Relaxed surfaces of AgHf3 (Pm-3m)

Miller indices refer to the conventional cell with roughly a = 4.4 Å. A slab's termination, or an adsorbate's site, needn't be the most stable one. Unless it was free, the lattice is the bulk crystal's, which may come from another functional.

A (100) slab (4 Ag and 12 Hf atoms), relaxed in r2SCAN with the first 8 atoms held:
16
Lattice="4.3519 0 0 0 4.3519 0 0 0 30.2315" pbc="T T F"
Ag 0 0 11.852
Hf 2.176 2.176 11.852
Hf 2.176 0 14.028
Hf 0 2.176 14.028
Ag 0 0 16.204
Hf 2.176 2.176 16.204
Hf 2.176 0 18.38
Hf 0 2.176 18.38
Hf 2.176 2.176 7.54
Ag 0 0 7.65
Hf 2.176 0 9.653
Hf 0 2.176 9.653
Ag 0 0 20.531
Hf 2.176 2.176 20.581
Hf 2.176 0 22.696
Hf 0 2.176 22.696

A (111) slab (6 Ag and 18 Hf atoms), relaxed in r2SCAN:
24
Lattice="6.1545 0 0 3.0772 5.3299 0 0 0 27.5627" pbc="T T F"
Hf 1.554 0.897 7.535
Hf 4.601 0.897 7.535
Hf 3.077 3.536 7.535
Ag 6.154 3.553 7.603
Ag 3.077 1.777 10.023
Hf 6.154 1.768 9.997
Hf 4.609 4.446 9.997
Hf 7.7 4.446 9.997
Ag 0 0 12.516
Hf 4.617 2.665 12.529
Hf 7.692 2.665 12.529
Hf 6.154 5.329 12.529
Hf 1.538 0.888 15.033
Hf 4.617 0.888 15.033
Hf 3.077 3.554 15.033
Ag 6.154 3.553 15.047
Ag 3.077 1.777 17.54
Hf 6.154 1.785 17.566
Hf 4.623 4.437 17.566
Hf 7.686 4.437 17.566
Ag 0 0 19.959
Hf 3.077 0.018 20.028
Hf 1.554 2.656 20.028
Hf 4.601 2.656 20.028

A (110) slab (5 Ag and 15 Hf atoms), relaxed in r2SCAN with the first 8 atoms held:
20
Lattice="4.3519 0 0 0 6.1545 0 0 0 28.8475" pbc="T T F"
Hf 2.176 1.539 12.116
Hf 2.176 4.616 12.116
Ag 0 0 13.654
Hf 0 3.077 13.654
Hf 2.176 1.539 15.193
Hf 2.176 4.616 15.193
Hf 0 0 16.732
Ag 0 3.077 16.732
Hf 0 3.077 7.588
Ag 0 0 7.656
Hf 2.176 1.595 9.041
Hf 2.176 4.56 9.041
Hf 0 0 10.526
Ag 0 3.077 10.597
Hf 2.176 1.529 18.244
Hf 2.176 4.625 18.244
Hf 0 3.077 19.761
Ag 0 0 19.943
Hf 2.176 1.574 21.189
Hf 2.176 4.581 21.189

A (310) slab (16 Ag and 48 Hf atoms), relaxed in r2SCAN:
64
Lattice="8.7037 0 0 0 13.7618 0 0 0 26.0094" pbc="T T F"
Ag 0 0.027 7.648
Hf 0 6.021 7.919
Hf 2.595 4.671 8.246
Hf 6.108 4.671 8.246
Hf 1.987 11.655 8.371
Hf 6.717 11.655 8.371
Hf 0 2.967 8.606
Ag 0 9.505 8.893
Ag 4.352 9.789 9.002
Hf 4.352 2.463 9.075
Hf 2.27 7.549 9.403
Hf 6.433 7.549 9.403
Hf 1.953 0.687 9.611
Hf 6.751 0.687 9.611
Hf 4.352 12.6 10.028
Ag 4.352 5.59 10.251
Ag 0 5.425 10.443
Hf 0 12.23 10.483
Hf 2.096 3.414 10.931
Hf 6.608 3.414 10.931
Hf 2.271 10.237 10.924
Hf 6.433 10.237 10.924
Hf 0 8.244 11.421
Ag 0 1.371 11.665
Ag 4.352 1.406 11.689
Hf 4.352 8.166 11.711
Hf 2.082 6.209 12.262
Hf 6.621 6.209 12.262
Hf 2.326 13.069 12.318
Hf 6.378 13.069 12.318
Hf 4.352 4.228 12.845
Ag 4.352 11.031 12.954
Ag 0 10.988 13.055
Hf 0 4.029 13.164
Hf 2.269 2.048 13.748
Hf 6.434 2.048 13.748
Hf 2.026 8.95 13.691
Hf 6.678 8.95 13.691
Hf 0 0.091 14.299
Ag 0 6.851 14.321
Ag 4.352 6.886 14.344
Hf 4.352 0.013 14.589
Hf 2.256 4.843 15.078
Hf 6.448 4.843 15.078
Hf 2.081 11.782 15.086
Hf 6.622 11.782 15.086
Hf 4.352 9.788 15.526
Ag 4.352 2.832 15.567
Ag 0 2.667 15.758
Hf 0 9.419 15.981
Hf 2.399 7.57 16.398
Hf 6.305 7.57 16.398
Hf 2.081 0.708 16.607
Hf 6.622 0.708 16.607
Hf 0 5.794 16.934
Ag 0 12.23 17.007
Ag 4.352 12.514 17.117
Hf 4.352 5.29 17.404
Hf 2.365 10.364 17.639
Hf 6.339 10.364 17.639
Hf 1.756 3.586 17.764
Hf 6.947 3.586 17.764
Hf 4.352 2.236 18.091
Ag 4.352 8.23 18.362

A (211) slab (7 Ag and 21 Hf atoms), relaxed in r2SCAN with the first 12 atoms held:
28
Lattice="6.1545 0 0 0 7.5376 0 0 0 26.5482" pbc="T T F"
Hf 1.539 2.513 11.053
Hf 4.616 2.513 11.053
Ag 0 5.025 11.942
Hf 3.077 5.025 11.942
Hf 1.539 0 12.83
Hf 4.616 0 12.83
Hf 0 2.513 13.718
Ag 3.077 2.513 13.718
Hf 1.539 5.025 14.607
Hf 4.616 5.025 14.607
Ag 0 0 15.495
Hf 3.077 0 15.495
Hf 1.593 0.026 7.724
Hf 4.561 0.026 7.724
Hf 3.077 2.507 8.339
Ag 0 2.472 8.502
Hf 1.559 4.993 9.278
Hf 4.595 4.993 9.278
Hf 0 7.465 10.199
Ag 3.077 7.535 10.247
Hf 1.544 2.521 16.337
Hf 4.611 2.521 16.337
Hf 0 5.034 17.313
Ag 3.077 5.064 17.313
Hf 1.555 7.505 18.111
Hf 4.6 7.505 18.111
Ag 0 2.359 18.817
Hf 3.077 2.546 18.797

A (221) slab (14 Ag and 42 Hf atoms), relaxed in r2SCAN:
56
Lattice="6.1545 0 0 0 18.4634 0 0 0 25.1543" pbc="T T F"
Ag 0 18.309 7.673
Hf 3.077 18.275 7.815
Hf 1.579 15.744 8.285
Hf 4.575 15.744 8.285
Hf 1.58 6.783 8.424
Hf 4.574 6.783 8.424
Ag 0 4.227 9.008
Hf 3.077 4.169 8.955
Hf 0 13.267 9.136
Ag 3.077 13.272 9.056
Hf 1.518 10.688 9.57
Hf 4.636 10.688 9.57
Hf 1.576 1.575 9.651
Hf 4.578 1.575 9.651
Hf 0 17.461 10.301
Ag 0 8.262 10.385
Hf 3.077 8.289 10.438
Ag 3.077 17.41 10.505
Hf 1.564 5.678 11.153
Hf 4.591 5.678 11.153
Hf 1.551 14.907 11.18
Hf 4.604 14.907 11.18
Hf 0 3.052 11.717
Hf 3.077 12.219 11.76
Ag 0 12.268 11.836
Ag 3.077 3.062 11.858
Hf 1.539 0.513 12.577
Hf 4.616 0.513 12.577
Hf 1.539 9.745 12.577
Hf 4.616 9.745 12.577
Ag 3.077 7.221 13.318
Ag 0 16.427 13.296
Hf 0 7.27 13.394
Hf 3.077 16.437 13.437
Hf 1.526 4.582 13.974
Hf 4.628 4.582 13.974
Hf 1.514 13.811 14.002
Hf 4.641 13.811 14.002
Ag 0 2.079 14.65
Hf 0 11.201 14.716
Ag 3.077 11.227 14.77
Hf 3.077 2.028 14.853
Hf 1.501 17.914 15.503
Hf 4.653 17.914 15.503
Hf 1.559 8.801 15.584
Hf 4.596 8.801 15.584
Hf 3.077 6.222 16.018
Ag 0 6.217 16.098
Ag 3.077 15.262 16.146
Hf 0 15.32 16.2
Hf 1.497 12.706 16.731
Hf 4.658 12.706 16.731
Hf 1.498 3.745 16.87
Hf 4.656 3.745 16.87
Hf 0 1.214 17.339
Ag 3.077 1.18 17.481

A (311) slab (8 Ag and 24 Hf atoms), relaxed in r2SCAN with the first 16 atoms held:
32
Lattice="6.1545 0 0 3.0772 10.206 0 0 0 24.1849" pbc="T T F"
Ag 3.077 4.639 10.124
Hf 6.154 4.639 10.124
Hf 4.616 9.742 10.124
Hf 7.693 9.742 10.124
Hf 3.077 1.856 11.436
Ag 6.154 1.856 11.436
Hf 4.616 6.959 11.436
Hf 7.693 6.959 11.436
Hf 1.539 4.175 12.749
Hf 4.616 4.175 12.749
Hf 3.077 9.278 12.749
Ag 6.154 9.278 12.749
Hf 1.539 1.392 14.061
Hf 4.616 1.392 14.061
Ag 3.077 6.495 14.061
Hf 6.154 6.495 14.061
Ag 6.154 0.12 7.67
Hf 1.585 5.141 7.671
Hf 4.569 5.141 7.671
Hf 6.154 10.085 7.663
Hf 3.077 7.467 8.74
Hf 1.585 2.33 8.774
Hf 4.57 2.33 8.774
Ag 6.154 7.402 8.755
Hf 3.077 3.667 15.444
Ag 6.154 3.732 15.43
Hf 4.57 8.804 15.411
Hf 7.739 8.804 15.411
Ag 3.077 0.808 16.515
Hf 6.154 1.049 16.522
Hf 4.569 5.993 16.514
Hf 7.74 5.993 16.514
